Relaxed crystal structures

TlZr3Te2 (P4/mmm), relaxed in r2SCAN:
{"group": "P4/mmm", "cell": {"a": 3.791, "c": 11.064}, "sites": [["Zr", "1a", 0, 0, 0], ["Zr", "2h", 0.5, 0.5, 0.153], ["Te", "2g", 0, 0, 0.2733], ["Tl", "1d", 0.5, 0.5, 0.5]]}

KZr3Te2 (P4/mmm), relaxed in r2SCAN:
{"group": "P4/mmm", "cell": {"a": 3.797, "c": 11.028}, "sites": [["Zr", "1a", 0, 0, 0], ["Zr", "2h", 0.5, 0.5, 0.1514], ["Te", "2g", 0, 0, 0.2775], ["K", "1d", 0.5, 0.5, 0.5]]}

Zr2Sn2SbTe (P4/nmm), relaxed in r2SCAN:
{"group": "P4/nmm", "origin": 2, "cell": {"a": 4.06, "c": 17.656}, "sites": [["Zr", "2c", 0.25, 0.25, 0.1178], ["Zr", "2c", 0.25, 0.25, 0.6164], ["Sn", "4f", 0.75, 0.25, 0.251], ["Sb", "2c", 0.25, 0.25, 0.4423], ["Te", "2c", 0.25, 0.25, 0.9403]]}

Zr2Si2SbTe (P4/nmm), relaxed in r2SCAN:
{"group": "P4/nmm", "origin": 2, "cell": {"a": 3.782, "c": 17.356}, "sites": [["Zr", "2c", 0.25, 0.25, 0.1209], ["Zr", "2c", 0.25, 0.25, 0.6225], ["Si", "2a", 0.75, 0.25, 0], ["Si", "2b", 0.75, 0.25, 0.5], ["Sb", "2c", 0.25, 0.25, 0.3128], ["Te", "2c", 0.25, 0.25, 0.8084]]}

Zr2Ge2SbTe (P4/nmm), relaxed in r2SCAN:
{"group": "P4/nmm", "origin": 2, "cell": {"a": 3.859, "c": 17.314}, "sites": [["Zr", "2c", 0.25, 0.25, 0.1239], ["Zr", "2c", 0.25, 0.25, 0.626], ["Ge", "2a", 0.75, 0.25, 0], ["Ge", "2b", 0.75, 0.25, 0.5], ["Sb", "2c", 0.25, 0.25, 0.3115], ["Te", "2c", 0.25, 0.25, 0.8082]]}

Zr2SnGeSbTe (P4mm), relaxed in r2SCAN:
{"group": "P4mm", "cell": {"a": 3.97, "c": 17.471}, "sites": [["Ge", "2c", 0.5, 0, 0], ["Sn", "2c", 0.5, 0, 0.5026], ["Zr", "1a", 0, 0, 0.1227], ["Zr", "1b", 0.5, 0.5, 0.3666], ["Zr", "1a", 0, 0, 0.6379], ["Zr", "1b", 0.5, 0.5, 0.8782], ["Te", "1b", 0.5, 0.5, 0.1853], ["Te", "1a", 0, 0, 0.3062], ["Sb", "1b", 0.5, 0.5, 0.6987], ["Sb", "1a", 0, 0, 0.8146]]}

Zr2Si2AsTe (P4/nmm), relaxed in r2SCAN:
{"group": "P4/nmm", "origin": 2, "cell": {"a": 3.693, "c": 17.245}, "sites": [["Zr", "2c", 0.25, 0.25, 0.1231], ["Zr", "2c", 0.25, 0.25, 0.6256], ["Si", "2a", 0.75, 0.25, 0], ["Si", "2b", 0.75, 0.25, 0.5], ["As", "2c", 0.25, 0.25, 0.3219], ["Te", "2c", 0.25, 0.25, 0.8032]]}

Zr4Si3As4Te (Pmm2), relaxed in r2SCAN:
{"group": "Pmm2", "cell": {"a": 3.685, "b": 3.677, "c": 16.908}, "sites": [["Si", "1b", 0, 0.5, 0.0001], ["Si", "1c", 0.5, 0, 0], ["Zr", "1a", 0, 0, 0.1264], ["Te", "1d", 0.5, 0.5, 0.2008], ["As", "1a", 0, 0, 0.3269], ["Zr", "1d", 0.5, 0.5, 0.3836], ["Si", "1b", 0, 0.5, 0.5127], ["As", "1c", 0.5, 0, 0.5133], ["Zr", "1a", 0, 0, 0.6417], ["As", "1d", 0.5, 0.5, 0.7002], ["As", "1a", 0, 0, 0.8148], ["Zr", "1d", 0.5, 0.5, 0.8708]]}

Zr2GeSiAsTe (P4/nmm), relaxed in r2SCAN:
{"group": "P4/nmm", "origin": 2, "cell": {"a": 3.731, "c": 17.214}, "sites": [["Zr", "2c", 0.25, 0.25, 0.123], ["Zr", "2c", 0.25, 0.25, 0.6295], ["Si", "2a", 0.75, 0.25, 0], ["Ge", "2b", 0.75, 0.25, 0.5], ["As", "2c", 0.25, 0.25, 0.3181], ["Te", "2c", 0.25, 0.25, 0.8056]]}

Zr4Ge3As4Te (Pmm2), relaxed in r2SCAN:
{"group": "Pmm2", "cell": {"a": 3.748, "b": 3.741, "c": 16.86}, "sites": [["Ge", "1b", 0, 0.5, 0.0001], ["Ge", "1c", 0.5, 0, 0.0001], ["Zr", "1a", 0, 0, 0.1297], ["Te", "1d", 0.5, 0.5, 0.2005], ["As", "1a", 0, 0, 0.3239], ["Zr", "1d", 0.5, 0.5, 0.3801], ["Ge", "1b", 0, 0.5, 0.5108], ["As", "1c", 0.5, 0, 0.511], ["Zr", "1a", 0, 0, 0.6417], ["As", "1d", 0.5, 0.5, 0.6968], ["As", "1a", 0, 0, 0.8139], ["Zr", "1d", 0.5, 0.5, 0.8672]]}

Zr2Si2SbTe (P4/nmm), relaxed in r2SCAN:
{"group": "P4/nmm", "origin": 2, "cell": {"a": 3.721, "c": 18.732}, "sites": [["Zr", "2c", 0.25, 0.25, 0.1533], ["Zr", "2c", 0.25, 0.25, 0.6198], ["Si", "4f", 0.75, 0.25, 0.2678], ["Sb", "2c", 0.25, 0.25, 0.4497], ["Te", "2c", 0.25, 0.25, 0.9171]]}

Zr2Si2SbTe (P21/m), relaxed in r2SCAN:
{"group": "P2_1/m", "cell": {"a": 6.963, "b": 3.798, "c": 9.446, "beta": 90.11}, "sites": [["Zr", "2e", 0.2431, 0.25, 0.3343], ["Zr", "2e", 0.7429, 0.25, 0.1635], ["Si", "2e", 0.0971, 0.25, 0.0353], ["Si", "2e", 0.6067, 0.25, 0.4634], ["Sb", "2e", 0.0947, 0.25, 0.6334], ["Te", "2e", 0.5885, 0.25, 0.8621]]}
